Relaxed crystal structures

CeNbO4 (I41/a), relaxed in r2SCAN+U:
{"group": "I4_1/a", "origin": 2, "cell": {"a": 5.373, "c": 11.513}, "sites": [["Ce", "4a", 0, 0.25, 0.125], ["Nb", "4b", 0, 0.25, 0.625], ["O", "16f", 0.1646, 0.0059, 0.7113]]}

CeRhO3 (Pnma), relaxed in r2SCAN+U:
{"group": "Pbnm", "cell": {"a": 5.408, "b": 5.871, "c": 7.764}, "sites": [["Ce", "4c", 0.9772, 0.0751, 0.25], ["Rh", "4b", 0.5, 0, 0], ["O", "4c", 0.113, 0.4632, 0.25], ["O", "8d", 0.6845, 0.3045, 0.0541]]}

Ba2CePtO6 (Fm-3m), relaxed in r2SCAN+U:
{"group": "Fm-3m", "cell": {"a": 8.438}, "sites": [["Ba", "8c", 0.25, 0.25, 0.25], ["Ce", "4b", 0.5, 0.5, 0.5], ["Pt", "4a", 0, 0, 0], ["O", "24e", 0.2385, 0, 0]]}

Ba2CeIrO6 (Fm-3m), relaxed in r2SCAN+U:
{"group": "Fm-3m", "cell": {"a": 8.436}, "sites": [["Ba", "8c", 0.25, 0.25, 0.25], ["Ce", "4a", 0, 0, 0], ["Ir", "4b", 0.5, 0.5, 0.5], ["O", "24e", 0.2633, 0, 0]]}

Sr2CeIrO6 (P21/c), relaxed in r2SCAN+U:
{"group": "P2_1/n", "cell": {"a": 5.843, "b": 5.878, "c": 8.225, "beta": 90.6}, "sites": [["Sr", "4e", 0.9883, 0.0367, 0.2518], ["Ce", "2c", 0, 0.5, 0], ["Ir", "2b", 0.5, 0, 0], ["O", "4e", 0.0782, 0.482, 0.2661], ["O", "4e", 0.6987, 0.2702, 0.0424], ["O", "4e", 0.2261, 0.2075, 0.9583]]}

SrCaCeIrO6 (P21), relaxed in r2SCAN+U:
{"group": "P2_1", "cell": {"a": 5.716, "b": 5.864, "c": 8.139, "beta": 90.75}, "sites": [["Sr", "2a", 0.7329, 0.043, 0.0012], ["Ca", "2a", 0.7673, 0.9424, 0.4994], ["Ce", "2a", 0.7516, 0.4956, 0.7458], ["Ir", "2a", 0.254, -0.0033, 0.7445], ["O", "2a", 0.8344, 0.4736, 0.0188], ["O", "2a", 0.6406, 0.5362, 0.4845], ["O", "2a", 0.4409, 0.275, 0.7958], ["O", "2a", 0.0665, 0.7175, 0.6899], ["O", "2a", 0.9688, 0.1954, 0.6897], ["O", "2a", 0.5374, 0.7968, 0.7919]]}

CePt2O4 (I41/a), relaxed in r2SCAN+U:
{"group": "I4_1/a", "origin": 2, "cell": {"a": 5.891, "c": 10.274}, "sites": [["Ce", "4b", 0, 0.25, 0.625], ["Pt", "8c", 0, 0, 0], ["O", "16f", 0.1591, 0.9466, 0.1732]]}

Sr2CePtO6 (P21/c), relaxed in r2SCAN+U:
{"group": "P2_1/n", "cell": {"a": 5.831, "b": 5.871, "c": 8.255, "beta": 90.5}, "sites": [["Sr", "4e", 0.9908, 0.0368, 0.2519], ["Ce", "2c", 0, 0.5, 0], ["Pt", "2b", 0.5, 0, 0], ["O", "4e", 0.0762, 0.4815, 0.2626], ["O", "4e", 0.6994, 0.2756, 0.0398], ["O", "4e", 0.226, 0.2027, 0.9595]]}

Ba2CeTcO6 (Fm-3m), relaxed in r2SCAN+U:
{"group": "Fm-3m", "cell": {"a": 8.475}, "sites": [["Ba", "8c", 0.25, 0.25, 0.25], ["Ce", "4b", 0.5, 0.5, 0.5], ["Tc", "4a", 0, 0, 0], ["O", "24e", 0.2373, 0, 0]]}

Ra2CePtO6 (Fm-3m), relaxed in r2SCAN+U:
{"group": "Fm-3m", "cell": {"a": 8.518}, "sites": [["Ra", "8c", 0.25, 0.25, 0.25], ["Ce", "4b", 0.5, 0.5, 0.5], ["Pt", "4a", 0, 0, 0], ["O", "24e", 0.2385, 0, 0]]}

Ra2CePtO6 (P63/mmc), relaxed in r2SCAN+U:
{"group": "P6_3/mmc", "cell": {"a": 6.083, "c": 20.284}, "sites": [["Ra", "2a", 0, 0, 0], ["Ra", "2d", "1/3", "2/3", 0.75], ["Ra", "4f", "1/3", "2/3", 0.1383], ["Ce", "4f", "1/3", "2/3", 0.9353], ["Pt", "4e", 0, 0, 0.1826], ["O", "6g", 0.5, 0, 0], ["O", "6h", 0.1464, 0.2928, 0.25], ["O", "12k", 0.8421, 0.6842, 0.127]]}

Ra2CePtO6 (P-3m1), relaxed in r2SCAN+U:
{"group": "P-3m1", "cell": {"a": 6.083, "c": 15}, "sites": [["Ra", "2c", 0, 0, 0.2444], ["Ra", "2d", "1/3", "2/3", 0.9056], ["Ra", "2d", "1/3", "2/3", 0.5959], ["Ce", "1a", 0, 0, 0], ["Ce", "2d", "1/3", "2/3", 0.3476], ["Pt", "1b", 0, 0, 0.5], ["Pt", "2d", "1/3", "2/3", 0.159], ["O", "6i", 0.1736, 0.8264, 0.0846], ["O", "6i", 0.4889, 0.5111, 0.2426], ["O", "6i", 0.1564, 0.8436, 0.4232]]}
